Relaxed surfaces of Pt2Ge (P-62m)

Miller indices refer to the conventional cell with roughly a = 6.7 Å, c = 3.5 Å. A slab's termination, or an adsorbate's site, needn't be the most stable one. Unless it was free, the lattice is the bulk crystal's, which may come from another functional.

A (11-21) slab (9 Ge and 18 Pt atoms), relaxed in RPBE with the first 9 atoms held:
27
Lattice="7.728 0 0 -1.3778 7.6041 0 0 0 20.4058" pbc="T T F"
Ge 5.521 0.442 9.584
Ge -0.549 5.512 9.584
Pt 5.606 3.221 9.888
Pt 2.17 6.09 9.888
Pt 0.512 0.613 10.215
Pt 3.349 1.381 10.287
Pt 0.761 3.541 10.287
Pt 5.006 5.995 10.653
Ge 3.315 3.969 10.821
Ge 5.679 3.691 7.337
Ge 2.619 6.246 7.337
Pt 3.983 1.153 7.501
Pt 0.425 4.125 7.501
Pt 5.183 6.206 7.571
Pt 6.841 1.493 7.815
Pt 0.249 6.997 7.815
Ge 1.628 1.949 8.128
Pt 3.317 3.971 8.15
Pt 5.551 0.918 12.122
Pt -0.087 5.626 12.122
Ge 2.96 0.279 12.549
Ge -0.253 2.963 12.549
Pt 2.355 2.821 12.744
Pt 5.111 3.763 12.767
Pt 2.791 5.7 12.767
Pt 0.518 0.62 12.998
Ge 5.262 6.302 13.192

A (11-21) slab (9 Ge and 18 Pt atoms), relaxed in RPBE with the first 13 atoms held:
27
Lattice="7.728 0 0 -1.3778 7.6041 0 0 0 20.4058" pbc="T T F"
Ge 5.679 3.691 6.087
Ge 2.619 6.246 6.087
Pt 3.983 1.153 6.251
Pt 0.425 4.125 6.251
Pt 5.183 6.206 6.321
Pt 6.841 1.493 6.565
Pt 0.249 6.997 6.565
Ge 1.628 1.949 6.878
Pt 3.317 3.971 6.9
Ge 5.521 0.442 8.334
Ge -0.549 5.512 8.334
Pt 5.606 3.221 8.638
Pt 2.17 6.09 8.638
Pt 0.551 0.66 8.942
Pt 3.293 1.318 9.114
Pt 0.71 3.475 9.114
Pt 5.03 6.023 9.415
Ge 3.333 3.991 9.499
Pt 5.55 0.928 10.868
Pt -0.077 5.626 10.868
Ge 2.955 0.254 11.364
Pt 2.364 2.831 11.442
Ge -0.277 2.953 11.364
Pt 5.093 3.767 11.512
Pt 2.798 5.683 11.512
Pt 0.514 0.616 11.748
Ge 5.263 6.303 11.951

A (11-21) slab with C added as an adsorbate (1 C, 9 Ge and 18 Pt atoms), relaxed in RPBE with the first 13 atoms held:
28
Lattice="7.728 0 0 -1.3778 7.6041 0 0 0 20.4058" pbc="T T F"
Ge 5.679 3.691 6.087
Ge 2.619 6.246 6.087
Pt 3.983 1.153 6.251
Pt 0.425 4.125 6.251
Pt 5.183 6.206 6.321
Pt 6.841 1.493 6.565
Pt 0.249 6.997 6.565
Ge 1.628 1.949 6.878
Pt 3.317 3.971 6.9
Ge 5.521 0.442 8.334
Ge -0.549 5.512 8.334
Pt 5.606 3.221 8.638
Pt 2.17 6.09 8.638
Pt 3.289 1.397 8.972
Pt 0.561 0.642 9.057
Pt 4.949 6.003 9.35
Ge 3.235 3.964 9.449
Pt 0.565 3.571 9.496
Ge 2.377 0.129 10.995
Pt -0.588 5.81 11.122
Pt 2.495 2.595 11.447
Pt 7.416 1.638 11.502
Pt 2.401 5.664 11.529
Pt 4.803 4.079 11.596
C 5.744 2.469 11.924
Ge 4.884 6.599 11.894
Pt 4.705 0.851 12.004
Ge 0.578 3.94 12.2

A (11-21) slab with C added as an adsorbate (1 C, 9 Ge and 18 Pt atoms), relaxed in RPBE with the first 14 atoms held:
28
Lattice="7.728 0 0 -1.3778 7.6041 0 0 0 20.4058" pbc="T T F"
Ge 5.262 6.302 5.964
Pt 0.518 0.62 6.158
Pt 2.355 2.821 6.412
Pt 5.111 3.763 6.388
Pt 2.791 5.7 6.388
Ge 2.96 0.279 6.607
Ge -0.253 2.963 6.607
Pt 5.551 0.918 7.034
Pt -0.087 5.626 7.034
Ge 3.315 3.969 8.334
Pt 5.006 5.995 8.503
Pt 0.512 0.613 8.941
Pt 3.349 1.381 8.869
Pt 0.761 3.541 8.869
Pt 5.603 3.2 9.278
Pt 2.15 6.084 9.278
Ge 5.659 0.555 9.597
Ge -0.463 5.667 9.597
Ge 1.412 1.69 11.044
Pt 3.007 3.601 10.951
Pt 3.84 0.612 11.509
Pt -0.083 3.888 11.509
Pt 6.769 1.02 11.911
Ge 5.29 3.073 11.857
Ge 2.08 5.753 11.857
Pt -0.203 6.843 11.911
C 5.663 6.781 12.504
Pt 4.463 5.345 12.64

A (11-21) slab (9 Ge and 18 Pt atoms), relaxed in RPBE with the first 14 atoms held:
27
Lattice="7.728 0 0 -1.3778 7.6041 0 0 0 20.4058" pbc="T T F"
Ge 5.262 6.302 5.964
Pt 0.518 0.62 6.158
Pt 2.355 2.821 6.412
Pt 5.111 3.763 6.388
Pt 2.791 5.7 6.388
Ge 2.96 0.279 6.607
Ge -0.253 2.963 6.607
Pt 5.551 0.918 7.034
Pt -0.087 5.626 7.034
Ge 3.315 3.969 8.334
Pt 5.006 5.995 8.503
Pt 0.512 0.613 8.941
Pt 3.349 1.381 8.869
Pt 0.761 3.541 8.869
Pt 5.65 3.2 9.211
Pt 2.142 6.13 9.211
Ge 5.552 0.433 9.614
Ge -0.564 5.54 9.614
Ge 1.661 1.989 11.035
Pt 3.333 3.992 10.966
Pt 6.894 1.515 11.35
Pt 0.262 7.053 11.35
Pt 4.028 1.172 11.649
Pt 0.435 4.173 11.649
Pt 5.194 6.219 11.575
Ge 5.688 3.687 11.781
Ge 2.614 6.254 11.781
